Relaxed structures from a DFT study of P on Co's site in Co (Fm-3m)

They can include metastable forms and reference structures, such as a clean host or a free molecule. Learned potentials proposed many of the starting structures, and made any amorphous part.

A periodic cell (Co107P, net moment 180.3 μB), relaxed in RPBE:
108
Lattice="0 -10.6665 0 -10.6665 0 0 0 0 -10.6665" pbc="T T T"
Co -5.333 -5.333 -10.665
Co -7.11 -3.555 -10.665
Co -3.556 -3.555 -10.665
Co -5.333 -1.778 -10.665
Co -7.1 -8.889 -8.889
Co -3.566 -8.889 -8.889
P 0 -8.889 -8.889
Co -8.886 -7.108 -8.889
Co -5.333 -7.11 -8.889
Co -1.781 -7.108 -8.889
Co -7.122 -5.344 -8.889
Co -3.544 -5.344 -8.889
Co 0 -5.322 -8.889
Co -8.888 -3.555 -8.889
Co -5.333 -3.555 -8.889
Co -1.778 -3.555 -8.889
Co -7.122 -1.767 -8.889
Co -3.544 -1.767 -8.889
Co 0 -1.789 -8.889
Co -8.886 -0.003 -8.889
Co -5.333 -0.001 -8.889
Co -1.781 -0.003 -8.889
Co -8.886 -8.889 -7.108
Co -5.333 -8.889 -7.11
Co -1.781 -8.889 -7.108
Co -7.113 -7.11 -7.11
Co -3.554 -7.11 -7.11
Co 0 -7.108 -7.108
Co -8.888 -5.335 -7.11
Co -5.333 -5.333 -7.112
Co -1.779 -5.335 -7.11
Co -7.11 -3.555 -7.112
Co -3.556 -3.555 -7.112
Co 0 -3.555 -7.11
Co -8.888 -1.776 -7.11
Co -5.333 -1.778 -7.112
Co -1.779 -1.776 -7.11
Co -7.113 -0.001 -7.11
Co -3.554 -0.001 -7.11
Co 0 -0.003 -7.108
Co -5.333 -10.665 -5.333
Co -7.122 -8.889 -5.344
Co -3.544 -8.889 -5.344
Co 0 -8.889 -5.322
Co -8.888 -7.11 -5.335
Co -5.333 -7.112 -5.333
Co -1.779 -7.11 -5.335
Co -7.111 -5.333 -5.333
Co -3.556 -5.333 -5.333
Co 0 -5.344 -5.344
Co -8.89 -3.555 -5.333
Co -5.333 -3.555 -5.336
Co -1.777 -3.555 -5.333
Co -7.111 -1.778 -5.333
Co -3.556 -1.778 -5.333
Co 0 -1.767 -5.344
Co -8.888 -0.001 -5.335
Co -1.779 -0.001 -5.335
Co -7.11 -10.665 -3.555
Co -3.556 -10.665 -3.555
Co -8.888 -8.889 -3.555
Co -5.333 -8.889 -3.555
Co -1.778 -8.889 -3.555
Co -7.11 -7.112 -3.555
Co -3.556 -7.112 -3.555
Co 0 -7.11 -3.555
Co -8.89 -5.333 -3.555
Co -5.333 -5.336 -3.555
Co -1.777 -5.333 -3.555
Co -7.114 -3.555 -3.555
Co -3.553 -3.555 -3.555
Co 0 -3.555 -3.555
Co -8.89 -1.778 -3.555
Co -5.333 -1.775 -3.555
Co -1.777 -1.778 -3.555
Co 0 -0.001 -3.555
Co -5.333 -10.665 -1.778
Co -7.122 -8.889 -1.767
Co -3.544 -8.889 -1.767
Co 0 -8.889 -1.789
Co -8.888 -7.11 -1.776
Co -5.333 -7.112 -1.778
Co -1.779 -7.11 -1.776
Co -7.111 -5.333 -1.778
Co -3.556 -5.333 -1.778
Co 0 -5.344 -1.767
Co -8.89 -3.555 -1.778
Co -5.333 -3.555 -1.775
Co -1.777 -3.555 -1.778
Co -7.111 -1.778 -1.778
Co -3.556 -1.778 -1.778
Co 0 -1.767 -1.767
Co -8.888 -0.001 -1.776
Co -1.779 -0.001 -1.776
Co -8.886 -8.889 -0.003
Co -5.333 -8.889 -0.001
Co -1.781 -8.889 -0.003
Co -7.113 -7.11 -0.001
Co -3.554 -7.11 -0.001
Co 0 -7.108 -0.003
Co -8.888 -5.335 -0.001
Co -1.779 -5.335 -0.001
Co 0 -3.555 -0.001
Co -8.888 -1.776 -0.001
Co -1.779 -1.776 -0.001
Co -7.113 -0.001 -0.001
Co -3.554 -0.001 -0.001
Co 0 -0.003 -0.003

A periodic cell (Co107P, net moment 170.9 μB), relaxed in PBEsol:
108
Lattice="0 -10.3999 0 -10.3999 0 0 0 0 -10.3999" pbc="T T T"
Co -5.2 -5.2 -10.398
Co -6.933 -3.467 -10.398
Co -3.467 -3.467 -10.398
Co -5.2 -1.733 -10.398
Co -6.925 -8.667 -8.667
Co -3.475 -8.667 -8.667
P 0 -8.667 -8.667
Co -8.665 -6.932 -8.667
Co -5.2 -6.933 -8.667
Co -1.734 -6.932 -8.667
Co -6.944 -5.211 -8.667
Co -3.456 -5.211 -8.667
Co 0 -5.192 -8.667
Co -8.666 -3.467 -8.667
Co -5.2 -3.467 -8.667
Co -1.734 -3.467 -8.667
Co -6.944 -1.723 -8.667
Co -3.456 -1.723 -8.667
Co 0 -1.742 -8.667
Co -8.665 -0.001 -8.667
Co -5.2 -0.001 -8.667
Co -1.734 -0.001 -8.667
Co -8.665 -8.667 -6.932
Co -5.2 -8.667 -6.933
Co -1.734 -8.667 -6.932
Co -6.935 -6.933 -6.933
Co -3.465 -6.933 -6.933
Co 0 -6.932 -6.932
Co -8.666 -5.202 -6.933
Co -5.2 -5.2 -6.935
Co -1.734 -5.202 -6.933
Co -6.933 -3.467 -6.935
Co -3.467 -3.467 -6.935
Co 0 -3.467 -6.933
Co -8.666 -1.731 -6.933
Co -5.2 -1.733 -6.935
Co -1.734 -1.731 -6.933
Co -6.935 -0.001 -6.933
Co -3.465 -0.001 -6.933
Co 0 -0.001 -6.932
Co -5.2 -10.398 -5.2
Co -6.944 -8.667 -5.211
Co -3.456 -8.667 -5.211
Co 0 -8.667 -5.192
Co -8.666 -6.933 -5.202
Co -5.2 -6.935 -5.2
Co -1.734 -6.933 -5.202
Co -6.933 -5.2 -5.2
Co -3.467 -5.2 -5.2
Co 0 -5.211 -5.211
Co -8.668 -3.467 -5.2
Co -5.2 -3.467 -5.202
Co -1.732 -3.467 -5.2
Co -6.933 -1.734 -5.2
Co -3.467 -1.734 -5.2
Co 0 -1.723 -5.211
Co -8.666 -0.001 -5.202
Co -1.734 -0.001 -5.202
Co -6.933 -10.398 -3.467
Co -3.467 -10.398 -3.467
Co -8.666 -8.667 -3.467
Co -5.2 -8.667 -3.467
Co -1.734 -8.667 -3.467
Co -6.933 -6.935 -3.467
Co -3.467 -6.935 -3.467
Co 0 -6.933 -3.467
Co -8.668 -5.2 -3.467
Co -5.2 -5.202 -3.467
Co -1.732 -5.2 -3.467
Co -6.936 -3.467 -3.467
Co -3.464 -3.467 -3.467
Co 0 -3.467 -3.467
Co -8.668 -1.733 -3.467
Co -5.2 -1.731 -3.467
Co -1.732 -1.733 -3.467
Co 0 -0.001 -3.467
Co -5.2 -10.398 -1.733
Co -6.944 -8.667 -1.723
Co -3.456 -8.667 -1.723
Co 0 -8.667 -1.742
Co -8.666 -6.933 -1.731
Co -5.2 -6.935 -1.733
Co -1.734 -6.933 -1.731
Co -6.933 -5.2 -1.734
Co -3.467 -5.2 -1.734
Co 0 -5.211 -1.723
Co -8.668 -3.467 -1.733
Co -5.2 -3.467 -1.731
Co -1.732 -3.467 -1.733
Co -6.933 -1.734 -1.734
Co -3.467 -1.734 -1.734
Co 0 -1.723 -1.723
Co -8.666 -0.001 -1.731
Co -1.734 -0.001 -1.731
Co -8.665 -8.667 -0.001
Co -5.2 -8.667 -0.001
Co -1.734 -8.667 -0.001
Co -6.935 -6.933 -0.001
Co -3.465 -6.933 -0.001
Co 0 -6.932 -0.001
Co -8.666 -5.202 -0.001
Co -1.734 -5.202 -0.001
Co 0 -3.467 -0.001
Co -8.666 -1.731 -0.001
Co -1.734 -1.731 -0.001
Co -6.935 -0.001 -0.001
Co -3.465 -0.001 -0.001
Co 0 -0.001 -0.001
